Relaxed structures from a DFT study of the Σ37 (743)[-111] symmetric tilt grain boundary in diamond-cubic Si

They can include metastable forms and reference structures, such as a clean host or a free molecule. Learned potentials proposed many of the starting structures, and made any amorphous part.

One form of the boundary (Si192), relaxed in r2SCAN:
192
Lattice="9.4297 0 0 -3.1432 13.5196 0 0 0 30.5929" pbc="T T T"
Si 7.407 6.11 0.077
Si 5.047 6.082 0.16
Si 7.407 2.32 0.372
Si 5.049 2.328 0.457
Si 4.252 11.892 0.728
Si 1.896 11.88 0.835
Si 1.889 8.078 1.176
Si 4.247 8.057 1.183
Si 1.919 4.326 1.478
Si 4.271 4.306 1.537
Si 4.243 0.447 1.632
Si 1.891 0.479 1.698
Si -1.259 10.065 2.06
Si 1.094 10.061 2.162
Si -1.223 6.278 2.278
Si 1.135 6.284 2.533
Si 8.203 2.543 2.556
Si 1.129 2.473 2.692
Si -2.025 12.122 2.887
Si 5.039 12.093 2.905
Si 7.394 8.217 3.265
Si 5.032 8.236 3.449
Si 7.39 0.659 3.634
Si 7.387 4.526 3.574
Si 5.057 0.654 3.805
Si 5.047 4.501 3.837
Si 4.201 10.311 4.216
Si 1.877 10.198 4.419
Si 1.925 2.614 4.918
Si 1.899 6.422 4.857
Si 4.267 2.561 4.996
Si 4.273 6.506 4.955
Si -1.107 12.347 5.013
Si 1.217 12.345 5.091
Si -1.249 8.398 5.43
Si 8.266 0.966 5.718
Si 8.127 4.746 5.78
Si 1.1 8.399 5.885
Si 1.143 0.717 6.019
Si 1.054 4.5 6.015
Si -2.001 10.505 6.047
Si 5.124 10.792 6.277
Si 7.305 2.825 6.784
Si 7.442 6.73 6.912
Si 4.364 12.848 7.117
Si 5.126 1.936 7.159
Si 2.048 13.017 7.161
Si 5.132 6.938 7.295
Si 5.222 9.267 8.003
Si 1.32 0.341 8.347
Si -1.92 9.928 8.265
Si 1.171 4.068 8.383
Si 1.288 8.054 8.428
Si 8.515 0.6 8.829
Si 8.466 3.04 8.756
Si -1.004 7.858 8.76
Si 1.27 11.951 9.144
Si -1.078 11.851 9.269
Si 4.47 2.16 9.437
Si 2.154 2.196 9.464
Si 2.011 6.007 9.509
Si 4.393 5.993 9.473
Si 2.003 9.819 9.898
Si 4.328 9.722 10.091
Si 5.176 0.171 10.533
Si 5.195 4.036 10.605
Si 7.52 3.836 10.739
Si 7.507 0.073 10.788
Si 7.517 7.7 10.934
Si 5.132 7.702 10.972
Si 5.189 11.513 11.397
Si -1.888 11.651 11.43
Si 1.258 1.997 11.678
Si 1.282 5.836 11.824
Si 8.319 1.95 11.893
Si -1.077 5.726 11.888
Si -1.133 9.558 12.201
Si 1.221 9.606 12.163
Si -1.119 13.497 12.657
Si 1.23 13.478 12.718
Si 4.403 3.819 12.867
Si 2.048 3.854 12.889
Si 2.024 7.623 13.189
Si 4.382 7.556 13.218
Si 2.014 11.389 13.522
Si 4.375 11.353 13.585
Si 5.184 1.827 13.912
Si 7.539 1.765 14.043
Si 7.546 5.574 14.116
Si 5.182 5.59 14.216
Si -1.914 9.389 14.407
Si 5.158 9.357 14.536
Si 5.177 13.209 14.816
Si -1.902 13.274 14.836
Si 1.266 3.668 15.131
Si 8.339 3.635 15.176
Si -1.121 7.41 15.374
Si 1.24 7.438 15.456
Si -1.12 11.2 15.668
Si 1.238 11.191 15.754
Si 2.035 1.628 16.025
Si 4.391 1.64 16.132
Si 4.397 5.441 16.473
Si 2.039 5.462 16.48
Si 2.015 9.214 16.834
Si 4.368 9.194 16.774
Si 2.044 13.073 16.928
Si 4.396 13.041 16.994
Si 7.545 3.454 17.357
Si 5.193 3.459 17.458
Si 7.51 7.242 17.574
Si 5.151 7.235 17.829
Si -1.917 10.977 17.853
Si 5.157 11.046 17.989
Si 1.248 1.426 18.201
Si 8.312 1.398 18.183
Si -1.108 5.303 18.561
Si 1.254 5.284 18.745
Si -1.101 8.993 18.871
Si -1.104 12.861 18.931
Si 1.24 9.019 19.134
Si 1.229 12.866 19.101
Si 2.086 3.209 19.513
Si 4.409 3.321 19.715
Si 4.387 7.097 20.154
Si 4.362 10.905 20.215
Si 7.393 1.172 20.309
Si 2.013 7.013 20.252
Si 2.02 10.959 20.292
Si 5.07 1.174 20.387
Si 7.535 5.121 20.727
Si -1.979 12.554 21.015
Si -1.84 8.774 21.076
Si 5.187 5.121 21.181
Si 8.288 3.015 21.343
Si 5.232 9.02 21.311
Si 5.144 12.803 21.315
Si 1.162 2.727 21.573
Si -1.018 10.694 22.08
Si -1.155 6.79 22.209
Si 1.923 0.672 22.413
Si 4.238 0.503 22.457
Si 1.16 11.583 22.455
Si 1.154 6.581 22.591
Si 1.064 4.252 23.299
Si 8.206 3.592 23.562
Si 4.966 13.178 23.643
Si 4.998 5.466 23.725
Si 5.115 9.452 23.679
Si 7.29 5.662 24.056
Si -2.18 10.48 24.052
Si -2.228 12.92 24.126
Si 5.016 1.569 24.44
Si 7.365 1.669 24.566
Si 1.816 11.36 24.733
Si 1.893 7.527 24.77
Si 4.275 7.512 24.805
Si 4.133 11.324 24.761
Si 4.283 3.701 25.194
Si 1.959 3.798 25.388
Si 1.11 13.349 25.829
Si 1.091 9.483 25.901
Si -1.234 9.683 26.035
Si -1.22 13.446 26.085
Si -1.231 5.82 26.23
Si 1.154 5.818 26.268
Si 8.175 1.868 26.726
Si 1.097 2.007 26.693
Si 5.028 11.522 26.974
Si 5.005 7.683 27.121
Si 7.363 7.794 27.185
Si -2.032 11.57 27.189
Si 5.066 3.914 27.459
Si 7.42 3.962 27.498
Si 5.056 0.042 28.014
Si 7.406 0.023 27.954
Si 1.883 9.701 28.164
Si 4.238 9.665 28.185
Si 4.262 5.897 28.485
Si 1.905 5.964 28.515
Si 4.273 2.131 28.819
Si 1.912 2.167 28.881
Si 1.103 11.692 29.209
Si -1.252 11.755 29.34
Si -1.259 7.945 29.413
Si 1.104 7.929 29.513
Si 8.2 4.131 29.704
Si 1.128 4.162 29.832
Si 8.188 0.246 30.133
Si 1.109 0.31 30.112
Si 5.021 9.852 30.427
Si -2.052 9.885 30.473

One form of the boundary (Si192), relaxed in r2SCAN:
192
Lattice="9.4297 0 0 -3.1432 13.5196 0 0 0 30.6292" pbc="T T T"
Si 6.666 10.676 0.107
Si -0.408 10.733 0.201
Si -0.43 6.836 0.543
Si 6.648 6.78 0.561
Si 6.622 2.902 0.775
Si -0.45 2.91 0.864
Si 5.859 12.668 1.026
Si 3.497 12.621 1.065
Si 3.517 8.859 1.418
Si 5.876 8.862 1.389
Si 3.499 4.902 1.797
Si 5.857 4.903 1.774
Si 3.485 1.125 2.09
Si 5.843 1.078 2.051
Si 2.725 10.843 2.441
Si 0.371 10.897 2.437
Si 2.707 6.986 2.613
Si 0.357 7.032 2.707
Si 0.342 3.105 3.042
Si 2.696 3.102 3.123
Si -2.763 12.844 3.219
Si -0.408 12.868 3.467
Si 6.655 9.063 3.593
Si -0.416 9.041 3.667
Si -0.416 5.165 3.888
Si 6.655 5.085 3.982
Si 9 1.252 4.231
Si 6.623 1.224 4.28
Si 5.863 11.099 4.536
Si 5.826 7.171 4.706
Si 3.523 11.014 4.702
Si 3.472 7.177 4.814
Si 5.815 3.22 5.226
Si 3.491 3.268 5.384
Si 2.745 12.996 5.736
Si 0.394 13.013 5.768
Si 2.721 9.145 5.929
Si 0.375 9.215 5.889
Si 0.388 5.341 6.052
Si 2.76 5.374 6.159
Si 0.515 1.403 6.353
Si 2.803 1.478 6.834
Si 6.734 7.479 6.79
Si 6.579 11.381 6.753
Si -0.444 3.379 6.988
Si -0.395 7.32 7.011
Si -0.488 11.146 6.952
Si 6.728 2.63 7.285
Si 5.8 9.445 7.769
Si 6.705 0.237 7.895
Si 5.888 13.42 7.883
Si 3.586 8.653 8.111
Si 3.642 6.223 8.187
Si 5.961 6.078 8.442
Si 6.751 3.968 9.154
Si -0.375 3.497 9.261
Si -0.395 10.949 9.34
Si 2.723 1.453 9.395
Si -0.26 7.235 9.36
Si 0.379 1.292 9.719
Si 6.891 9.979 9.754
Si 6.953 7.595 9.928
Si 2.88 5.379 10.231
Si 0.572 5.304 10.322
Si 2.772 13.049 10.285
Si 0.585 9.105 10.437
Si 2.904 9.08 10.366
Si 0.374 12.946 10.435
Si 3.521 3.215 10.895
Si 5.84 3.283 11.148
Si 3.58 11.04 11.464
Si 3.632 7.154 11.555
Si 5.901 10.811 11.697
Si 6.686 1.199 11.842
Si 9.056 1.14 11.93
Si 5.94 7.068 11.883
Si -0.354 5.08 12.447
Si 6.715 4.987 12.516
Si -0.333 8.946 12.652
Si -0.318 12.776 12.771
Si 6.726 8.968 12.916
Si -2.679 12.681 12.857
Si 0.403 2.997 13.215
Si 2.753 3.041 13.153
Si 0.416 6.939 13.677
Si 2.769 6.936 13.709
Si 0.458 10.802 13.846
Si 2.811 10.8 13.774
Si 5.927 1.02 14.119
Si 3.57 1.057 14.126
Si 3.549 4.846 14.509
Si 5.907 4.821 14.671
Si 3.575 8.815 14.881
Si 5.929 8.749 15.055
Si 5.952 12.535 15.085
Si 3.589 12.567 15.135
Si -0.379 2.843 15.422
Si 6.695 2.787 15.516
Si -0.361 6.739 15.876
Si 6.717 6.684 15.858
Si -0.336 10.618 16.09
Si 6.737 10.609 16.179
Si 0.427 0.851 16.34
Si 2.789 0.898 16.38
Si 0.411 4.658 16.703
Si 2.769 4.66 16.732
Si 0.429 8.617 17.088
Si 2.788 8.618 17.111
Si 0.443 12.441 17.365
Si 2.801 12.395 17.404
Si 5.916 2.623 17.752
Si 3.561 2.676 17.756
Si 3.58 6.534 17.928
Si 5.93 6.488 18.021
Si 3.591 10.418 18.437
Si 5.944 10.415 18.357
Si 9.05 0.676 18.534
Si 6.695 0.651 18.782
Si -0.369 4.456 18.907
Si 6.702 4.478 18.982
Si 6.703 8.355 19.202
Si -0.369 8.435 19.297
Si -2.714 12.267 19.546
Si -0.337 12.296 19.595
Si 0.424 2.421 19.85
Si 2.764 2.506 20.016
Si 0.46 6.349 20.021
Si 2.815 6.343 20.129
Si 0.471 10.299 20.54
Si 2.796 10.251 20.699
Si 3.542 0.524 21.05
Si 5.892 0.507 21.083
Si 5.911 4.305 21.203
Si 3.566 4.375 21.244
Si 5.898 8.179 21.366
Si 3.526 8.146 21.473
Si 5.771 12.117 21.667
Si -0.292 2.138 22.067
Si -0.447 6.04 22.104
Si 3.483 12.042 22.148
Si 6.775 2.374 22.267
Si 6.682 6.199 22.326
Si 6.731 10.14 22.302
Si -0.441 10.89 22.599
Si 0.486 4.074 23.083
Si 0.398 0.1 23.198
Si -0.419 13.283 23.21
Si 2.701 4.866 23.425
Si 2.645 7.296 23.501
Si 0.326 7.441 23.756
Si -0.465 9.552 24.468
Si 6.662 10.023 24.576
Si 6.682 2.57 24.655
Si 6.547 6.284 24.674
Si 3.564 12.067 24.71
Si 5.907 12.228 25.033
Si -0.605 3.54 25.068
Si -0.666 5.924 25.243
Si 3.407 8.141 25.545
Si 3.514 0.471 25.6
Si 5.714 8.216 25.637
Si 5.913 0.573 25.75
Si 3.382 4.439 25.681
Si 5.701 4.414 25.751
Si 2.765 10.305 26.209
Si 0.447 10.237 26.462
Si 2.706 2.48 26.778
Si 2.654 6.366 26.87
Si 0.386 2.708 27.011
Si 0.347 6.452 27.197
Si -0.399 12.321 27.157
Si -2.77 12.38 27.245
Si 6.64 8.44 27.762
Si -0.429 8.532 27.831
Si 6.62 4.574 27.967
Si 6.604 0.743 28.086
Si 8.966 0.839 28.172
Si -0.44 4.552 28.23
Si 3.533 10.479 28.467
Si 5.883 10.522 28.53
Si 3.517 6.584 29.024
Si 5.871 6.581 28.992
Si 3.476 2.72 29.088
Si 5.828 2.717 29.161
Si 0.36 12.5 29.434
Si 2.717 12.463 29.441
Si 2.737 8.673 29.823
Si 0.38 8.699 29.986
Si 2.711 4.704 30.196
Si 0.334 0.984 30.4
Si 2.698 0.952 30.449
Si 0.357 4.77 30.37

One form of the boundary (Si192), relaxed in r2SCAN:
192
Lattice="9.4297 0 0 -3.1432 13.5196 0 0 0 30.7404" pbc="T T T"
Si -1.255 7.865 0.246
Si 1.103 7.875 0.172
Si 1.113 4.04 0.491
Si 8.183 4.097 0.551
Si 8.174 0.297 0.731
Si 1.104 0.299 0.768
Si -2.063 9.919 1.033
Si 5.023 9.947 1.065
Si 5.034 6.088 1.498
Si 7.389 6.101 1.573
Si 5.037 2.264 1.843
Si 7.401 2.258 1.819
Si 1.887 12.022 2.03
Si 4.245 11.976 1.964
Si 4.247 8.129 2.34
Si 1.89 8.036 2.365
Si 1.896 4.219 2.72
Si 4.253 4.287 2.833
Si 1.906 0.482 2.988
Si 4.262 0.456 3.137
Si 1.059 10.099 3.087
Si -1.285 10.092 3.211
Si 1.082 6.204 3.666
Si -1.263 6.335 3.814
Si 1.134 2.434 4.054
Si 8.194 2.451 4.08
Si -2.011 12.109 4.114
Si 5.052 12.15 4.15
Si 5.044 8.329 4.527
Si 7.376 8.426 4.724
Si 7.373 4.479 5.037
Si 4.997 4.504 5.124
Si 1.942 10.2 5.186
Si 7.411 0.554 5.277
Si 5.08 0.598 5.39
Si 4.243 10.328 5.378
Si 1.789 6.355 5.901
Si 4.155 6.656 5.883
Si -1.034 11.89 6.223
Si 1.926 2.435 6.299
Si 4.294 2.618 6.446
Si 1.255 12.071 6.369
Si 0.963 8.509 6.492
Si -1.206 9.518 6.753
Si 8.247 4.519 7.217
Si 1.243 0.307 7.256
Si 1.152 4.457 7.333
Si 5.219 13.335 7.309
Si 4.482 11.142 7.587
Si 4.32 7.583 8.071
Si 2.247 11.202 8.338
Si 2.222 8.751 8.379
Si 7.498 2.841 8.732
Si 5.153 3.203 8.651
Si 7.517 6.045 8.956
Si 5.194 5.651 9.143
Si 5.314 9.54 9.069
Si -1.814 9.804 9.062
Si 8.306 0.725 9.448
Si 1.238 0.389 9.579
Si 1.25 4.253 9.779
Si 8.373 4.327 10.236
Si -1.071 7.907 10.154
Si 1.255 7.988 10.33
Si -1.113 11.762 10.312
Si 1.286 11.765 10.424
Si 2.081 2.233 10.733
Si 4.415 2.25 10.727
Si 2.101 5.97 11.15
Si 4.439 5.899 11.315
Si 4.397 9.748 11.298
Si 5.15 0.154 11.611
Si 7.489 0.153 11.602
Si 2.024 9.824 11.555
Si 5.195 3.904 12.226
Si 7.537 3.966 12.331
Si 5.196 7.823 12.405
Si 7.548 7.776 12.38
Si 5.181 11.626 12.521
Si -1.877 11.578 12.576
Si 1.27 1.95 12.947
Si 8.341 1.883 13.005
Si -1.087 5.839 13.447
Si 1.265 5.788 13.354
Si -1.11 9.609 13.665
Si 1.25 9.635 13.746
Si -1.107 13.419 13.858
Si 1.247 13.436 13.867
Si 2.044 3.757 14.254
Si 4.389 3.731 14.389
Si 2.04 7.616 14.646
Si 4.396 7.648 14.607
Si 4.4 11.449 14.797
Si 2.039 11.471 14.958
Si 5.189 1.68 15.206
Si 7.55 1.712 15.213
Si 5.184 5.645 15.542
Si 7.542 5.655 15.617
Si -1.897 9.423 15.922
Si 5.174 9.479 15.862
Si -1.887 13.223 16.102
Si 5.183 13.22 16.138
Si 1.263 3.573 16.435
Si 8.349 3.601 16.403
Si -1.102 7.418 16.943
Si 1.253 7.432 16.868
Si -1.115 11.262 17.189
Si 1.25 11.255 17.213
Si 2.042 1.544 17.334
Si 4.4 1.498 17.4
Si 2.039 5.39 17.71
Si 4.397 5.483 17.735
Si 4.39 9.3 18.091
Si 2.033 9.232 18.204
Si 4.381 13.038 18.358
Si 5.227 3.42 18.457
Si 2.025 13.063 18.508
Si 7.572 3.428 18.581
Si 5.205 7.315 19.036
Si 7.55 7.184 19.184
Si -1.908 11.069 19.45
Si 5.152 11.086 19.424
Si 1.234 1.369 19.52
Si 8.298 1.411 19.484
Si 1.243 5.19 19.898
Si -1.089 5.094 20.094
Si -1.086 9.041 20.408
Si 1.29 9.016 20.494
Si 4.345 3.319 20.556
Si -1.124 12.966 20.647
Si 2.044 3.191 20.748
Si 1.206 12.921 20.76
Si 2.132 6.864 21.253
Si 4.497 7.165 21.271
Si 7.321 1.63 21.593
Si 5.031 1.449 21.739
Si 4.36 11.084 21.669
Si 1.993 10.902 21.816
Si 5.323 5.01 21.862
Si 7.493 4.002 22.123
Si -1.96 9 22.587
Si 5.043 13.212 22.626
Si 1.067 0.184 22.679
Si 5.134 9.062 22.703
Si 1.805 2.378 22.957
Si 1.967 5.937 23.441
Si 4.039 2.318 23.708
Si 4.065 4.768 23.749
Si 1.133 10.316 24.021
Si -1.212 10.678 24.103
Si -1.231 7.475 24.326
Si 8.101 3.715 24.432
Si 0.972 3.979 24.439
Si 1.092 7.868 24.513
Si -2.02 12.794 24.818
Si 5.049 13.13 24.949
Si 5.037 9.267 25.149
Si 7.358 5.612 25.524
Si -2.086 9.192 25.606
Si 7.399 1.758 25.682
Si 5.031 5.531 25.7
Si 5.001 1.755 25.794
Si 1.872 11.27 26.097
Si 4.205 11.287 26.103
Si 4.185 7.55 26.52
Si 1.89 3.771 26.668
Si 1.848 7.621 26.686
Si 4.263 3.695 26.925
Si -1.203 13.366 26.972
Si 1.136 13.366 26.981
Si 1.092 9.616 27.596
Si -1.25 9.554 27.701
Si -1.261 5.743 27.75
Si 1.09 5.696 27.775
Si 1.105 1.894 27.892
Si 8.164 1.942 27.947
Si 5.016 11.569 28.318
Si -2.055 11.636 28.376
Si 5.022 7.732 28.724
Si 7.373 7.681 28.817
Si 7.396 3.911 29.035
Si 5.037 3.885 29.117
Si 5.039 0.083 29.237
Si 7.393 0.1 29.228
Si 4.242 9.763 29.624
Si 1.897 9.788 29.759
Si 1.891 5.872 29.977
Si 4.246 5.904 30.016
Si 1.887 2.071 30.167
Si 4.248 2.048 30.328
Si -1.264 11.807 30.583
Si 1.098 11.84 30.576

One form of the boundary (Si190), relaxed in r2SCAN:
190
Lattice="9.4297 0 0 -3.1432 13.5196 0 0 0 30.4531" pbc="T T T"
Si 6.57 8.559 0.169
Si -0.509 8.604 0.357
Si 6.565 4.748 0.501
Si -0.52 4.738 0.604
Si 6.584 0.94 0.907
Si 8.951 0.938 0.92
Si 5.787 10.583 1.039
Si 3.423 10.584 1.109
Si 5.781 6.744 1.478
Si 3.425 6.762 1.518
Si 3.426 2.898 1.808
Si 5.778 2.972 1.835
Si 0.305 12.59 2.096
Si 2.661 12.569 2.094
Si 2.623 8.794 2.443
Si 0.268 8.759 2.592
Si 2.584 4.913 2.708
Si 0.247 4.941 2.823
Si 0.327 1.14 3.126
Si 2.701 1.06 3.117
Si 6.615 10.77 3.184
Si -0.439 10.822 3.468
Si 6.526 6.913 3.722
Si -0.552 6.899 3.882
Si -0.526 3.14 4.102
Si 6.532 3.189 4.081
Si 5.867 12.728 4.207
Si 3.523 12.716 4.277
Si 5.77 8.998 4.437
Si 3.417 8.986 4.658
Si 3.232 5.082 4.931
Si 5.599 5.195 5.081
Si 5.952 1.207 5.201
Si 3.549 1.187 5.346
Si 0.487 11.066 5.701
Si 2.823 11.011 5.775
Si 2.512 7.15 5.886
Si 2.667 3.15 6.229
Si 0.167 7.15 6.167
Si 0.1 2.832 6.343
Si -2.623 12.23 6.295
Si 6.733 9.842 6.357
Si -0.41 12.974 6.746
Si -0.478 9.287 6.835
Si 7.598 1.319 6.902
Si 5.305 5.654 7.427
Si 3.818 7.42 7.803
Si 5.342 12.983 7.916
Si 4.299 3.596 7.969
Si 5.149 9.35 7.959
Si 3.785 11.227 8.066
Si -0.805 3.786 8.263
Si -0.405 6.058 8.282
Si 6.493 2.581 8.522
Si 6.833 6.39 9.026
Si -0.43 9.334 9.186
Si -0.368 13.218 9.214
Si 6.742 8.729 9.509
Si 0.502 0.275 9.618
Si 0.604 2.73 9.815
Si 2.915 3.436 9.861
Si 2.913 7.295 10.017
Si 0.561 7.353 9.991
Si 2.777 11.163 10.247
Si 0.394 11.232 10.284
Si 3.722 1.4 10.656
Si 6.068 1.569 10.654
Si 3.659 5.315 11.064
Si 6.05 5.372 11.057
Si 3.582 9.162 11.324
Si 3.637 12.995 11.529
Si 5.916 9.091 11.608
Si 5.99 12.991 11.676
Si -0.239 3.217 11.986
Si 6.832 3.341 11.998
Si -0.299 7.109 12.212
Si 6.762 7.095 12.481
Si -0.285 10.985 12.556
Si 6.794 10.99 12.636
Si 2.867 1.222 12.883
Si 0.498 1.229 12.991
Si 0.52 5.123 13.173
Si 2.878 5.143 13.258
Si 0.481 8.947 13.495
Si 2.827 8.961 13.551
Si 2.855 12.809 13.792
Si 0.497 12.764 13.894
Si 3.66 3.096 14.125
Si 6.02 3.146 14.212
Si 3.645 6.959 14.536
Si 6.001 6.912 14.665
Si 3.635 10.809 14.795
Si 5.997 10.785 14.849
Si 6.784 1.1 15.102
Si 9.141 1.053 15.158
Si -0.284 4.96 15.396
Si 6.796 4.915 15.584
Si -0.279 8.771 15.728
Si 6.807 8.781 15.83
Si -2.664 12.582 16.147
Si -0.298 12.579 16.133
Si 0.499 2.937 16.266
Si 2.864 2.935 16.335
Si 0.506 6.775 16.705
Si 2.862 6.758 16.745
Si 2.861 10.622 17.034
Si 0.508 10.547 17.061
Si 5.982 0.929 17.323
Si 3.625 0.951 17.321
Si 3.664 4.725 17.67
Si 6.018 4.76 17.818
Si 3.702 8.606 17.935
Si 6.039 8.578 18.049
Si 3.585 12.46 18.343
Si -0.329 2.749 18.41
Si 5.959 12.38 18.353
Si 6.725 2.698 18.695
Si -0.239 6.606 18.948
Si 6.839 6.62 19.109
Si -0.246 10.33 19.307
Si 6.813 10.38 19.329
Si 0.419 0.791 19.434
Si 2.764 0.804 19.503
Si 0.516 4.521 19.663
Si 2.87 4.534 19.884
Si 3.055 8.438 20.158
Si 0.687 8.325 20.308
Si 0.334 12.313 20.428
Si 2.737 12.332 20.573
Si 5.799 2.453 20.928
Si 3.463 2.508 21.002
Si 3.775 6.37 21.112
Si 6.12 6.37 21.394
Si 8.91 1.29 21.521
Si 3.62 10.369 21.455
Si -0.447 3.677 21.584
Si 6.186 10.687 21.569
Si 6.696 0.545 21.972
Si 6.765 4.233 22.061
Si -1.311 12.201 22.129
Si 0.982 7.865 22.653
Si 2.469 6.099 23.03
Si 0.945 0.537 23.143
Si 1.137 4.17 23.185
Si 1.988 9.923 23.196
Si 2.501 2.292 23.293
Si 6.691 7.462 23.508
Si 7.092 9.734 23.49
Si -0.206 10.938 23.748
Si -0.546 7.13 24.252
Si 6.654 0.301 24.441
Si 6.716 4.185 24.412
Si -0.455 4.79 24.736
Si 5.784 13.244 24.845
Si 5.682 10.789 25.042
Si 3.371 10.084 25.087
Si 3.374 6.225 25.244
Si 5.725 6.167 25.217
Si 5.893 2.287 25.51
Si 3.51 2.356 25.473
Si 0.219 11.95 25.881
Si 2.564 12.12 25.882
Si 0.236 8.147 26.283
Si 2.627 8.204 26.29
Si 2.705 4.358 26.55
Si 2.649 0.524 26.755
Si 0.37 4.428 26.834
Si 0.296 0.529 26.902
Si -0.546 10.179 27.225
Si 6.526 10.302 27.213
Si 6.585 6.41 27.438
Si -0.476 6.424 27.708
Si 6.571 2.535 27.783
Si -0.507 2.529 27.862
Si 3.42 12.298 28.11
Si 5.788 12.291 28.218
Si 5.766 8.397 28.399
Si 3.409 8.377 28.485
Si 5.805 4.573 28.721
Si 3.46 4.559 28.777
Si 3.432 0.711 29.019
Si 5.79 0.756 29.121
Si 0.267 10.374 29.439
Si 2.626 10.423 29.352
Si 2.642 6.561 29.763
Si 0.286 6.608 29.891
Si 2.652 2.71 30.021
Si 0.29 2.735 30.076
Si -0.498 12.42 30.329
Si -2.854 12.467 30.384

The cleaved cell (Si192), relaxed in r2SCAN:
192
Lattice="9.4297 0 0 -3.1432 13.5196 0 0 0 43.5929" pbc="T T F"
Si -1.869 9.979 6.717
Si 5.864 6.781 6.767
Si 1.307 0.405 7.101
Si 5.567 9.07 7.275
Si 8.346 3.509 7.534
Si 8.761 1.2 7.838
Si -1.582 7.882 7.751
Si -1.264 11.841 8.027
Si 1.078 3.941 8.102
Si 4.654 2.205 8.196
Si 0.783 7.776 8.169
Si 2.348 2.061 8.383
Si 0.984 11.797 8.596
Si 4.573 6.034 8.73
Si 2.125 5.942 8.761
Si 1.895 9.694 9.055
Si 4.298 9.711 9.123
Si 7.498 0.1 9.44
Si 5.152 0.236 9.381
Si 5.178 3.946 9.702
Si 7.53 3.922 9.72
Si 7.505 7.767 10.091
Si 5.123 7.762 10.212
Si -1.89 11.615 10.324
Si 5.155 11.583 10.299
Si 1.296 2.001 10.608
Si 8.344 1.951 10.721
Si -1.086 5.751 10.963
Si 1.281 5.797 11.03
Si -1.131 9.608 11.292
Si 1.215 9.587 11.362
Si -1.116 13.474 11.571
Si 1.243 13.458 11.638
Si 4.421 3.814 11.944
Si 2.068 3.785 11.968
Si 2.02 7.604 12.36
Si 4.366 7.602 12.405
Si 4.403 11.416 12.549
Si 2.042 11.431 12.573
Si 7.565 1.744 12.926
Si 5.201 1.797 12.898
Si 7.547 5.588 13.182
Si 5.185 5.592 13.301
Si -1.913 9.42 13.489
Si 5.16 9.438 13.61
Si 5.209 13.236 13.804
Si -1.867 13.267 13.796
Si 8.342 3.6 14.149
Si 1.269 3.64 14.189
Si -1.128 7.423 14.443
Si 1.226 7.435 14.587
Si -1.094 11.226 14.716
Si 1.265 11.208 14.806
Si 2.062 1.599 15.04
Si 4.42 1.62 15.135
Si 2.041 5.44 15.548
Si 4.402 5.444 15.54
Si 4.38 9.24 15.842
Si 2.029 9.233 15.909
Si 2.075 13.081 15.975
Si 4.429 13.057 15.999
Si 7.559 3.436 16.348
Si 5.208 3.447 16.482
Si 7.51 7.247 16.637
Si 5.153 7.254 16.879
Si -1.89 10.994 16.903
Si 5.185 11.082 17.042
Si 1.277 1.411 17.226
Si 8.339 1.399 17.206
Si -1.101 5.287 17.582
Si 1.26 5.271 17.803
Si -1.087 9 17.923
Si -1.073 12.863 17.992
Si 1.261 12.87 18.147
Si 1.253 9.026 18.198
Si 2.103 3.196 18.55
Si 4.428 3.316 18.743
Si 4.397 7.106 19.2
Si 7.421 1.179 19.336
Si 2.023 7.01 19.304
Si 4.388 10.926 19.264
Si 2.045 10.965 19.342
Si 5.098 1.179 19.429
Si 7.551 5.11 19.758
Si -1.824 8.777 20.128
Si -1.956 12.558 20.071
Si 5.203 5.121 20.212
Si 8.311 3.011 20.389
Si 5.251 9.031 20.352
Si 5.168 12.821 20.364
Si 1.187 2.721 20.617
Si -1.001 10.696 21.135
Si -1.145 6.78 21.249
Si 4.266 0.509 21.497
Si 1.949 0.674 21.468
Si 1.18 11.591 21.493
Si 1.164 6.574 21.637
Si 1.081 4.244 22.347
Si 8.223 3.587 22.61
Si 5.127 9.466 22.716
Si 4.989 13.198 22.689
Si 5.013 5.469 22.762
Si 7.304 5.656 23.11
Si -2.165 10.486 23.107
Si -2.208 12.925 23.177
Si 5.041 1.574 23.477
Si 7.386 1.676 23.633
Si 1.904 7.525 23.806
Si 4.287 7.523 23.834
Si 4.151 11.342 23.793
Si 1.836 11.363 23.762
Si 4.298 3.702 24.23
Si 1.973 3.791 24.443
Si 1.104 9.489 24.927
Si 1.132 13.348 24.854
Si -1.22 9.688 25.093
Si -1.196 13.448 25.133
Si -1.222 5.813 25.3
Si 1.164 5.816 25.311
Si 8.192 1.873 25.801
Si 1.114 1.999 25.763
Si 5.049 11.543 26
Si 5.013 7.702 26.145
Si 7.371 7.797 26.246
Si -2.014 11.58 26.244
Si 5.076 3.912 26.491
Si 7.429 3.956 26.597
Si 5.081 0.042 27.027
Si 7.433 0.021 27.024
Si 1.899 9.719 27.178
Si 4.255 9.697 27.206
Si 4.272 5.907 27.486
Si 1.911 5.965 27.553
Si 4.288 2.113 27.835
Si 1.927 2.147 27.958
Si 1.117 11.71 28.224
Si -1.233 11.768 28.398
Si 1.103 7.95 28.513
Si -1.258 7.953 28.483
Si 8.199 4.106 28.83
Si 1.127 4.156 28.867
Si 8.212 0.228 29.217
Si 1.134 0.301 29.239
Si 5.035 9.907 29.442
Si -2.04 9.91 29.541
Si 5.053 6.098 29.729
Si 7.422 6.117 29.769
Si 5.058 2.29 30.052
Si 7.412 2.26 30.101
Si 1.922 11.925 30.426
Si 4.271 11.908 30.445
Si 1.893 8.136 30.741
Si 4.244 8.093 30.699
Si 4.273 4.285 31.025
Si 1.918 4.295 31.09
Si 4.276 0.45 31.3
Si 1.919 0.452 31.449
Si -1.248 10.124 31.733
Si 1.103 10.132 31.727
Si -1.199 6.26 31.999
Si 1.18 6.313 32.066
Si 8.195 2.382 32.33
Si 1.115 2.473 32.372
Si -2.072 12.118 32.691
Si 4.995 12.075 32.676
Si 5.031 8.263 32.909
Si 7.394 8.267 32.896
Si 7.435 4.408 33.223
Si 5.072 4.465 33.234
Si 5.034 0.635 33.515
Si 7.416 0.577 33.681
Si 4.255 10.226 33.971
Si 1.868 10.335 33.989
Si 2.07 6.497 34.347
Si 4.589 6.475 34.362
Si 4.185 2.674 34.474
Si 1.82 2.606 34.653
Si 0.785 8.418 34.786
Si 1.082 12.39 34.859
Si -1.259 12.464 34.914
Si 0.766 4.673 35.062
Si -1.536 8.365 35.223
Si 7.889 4.781 35.528
Si -2.366 10.549 35.593
Si 8.45 0.96 35.885
Si 1.327 0.872 36.148
Si 5.489 1.907 36.234
Si 6.456 6.644 36.157
Si 4.871 10.365 36.271
Si 4.12 12.585 36.368
Si 7.451 2.848 36.838
Si 1.988 13.19 36.876
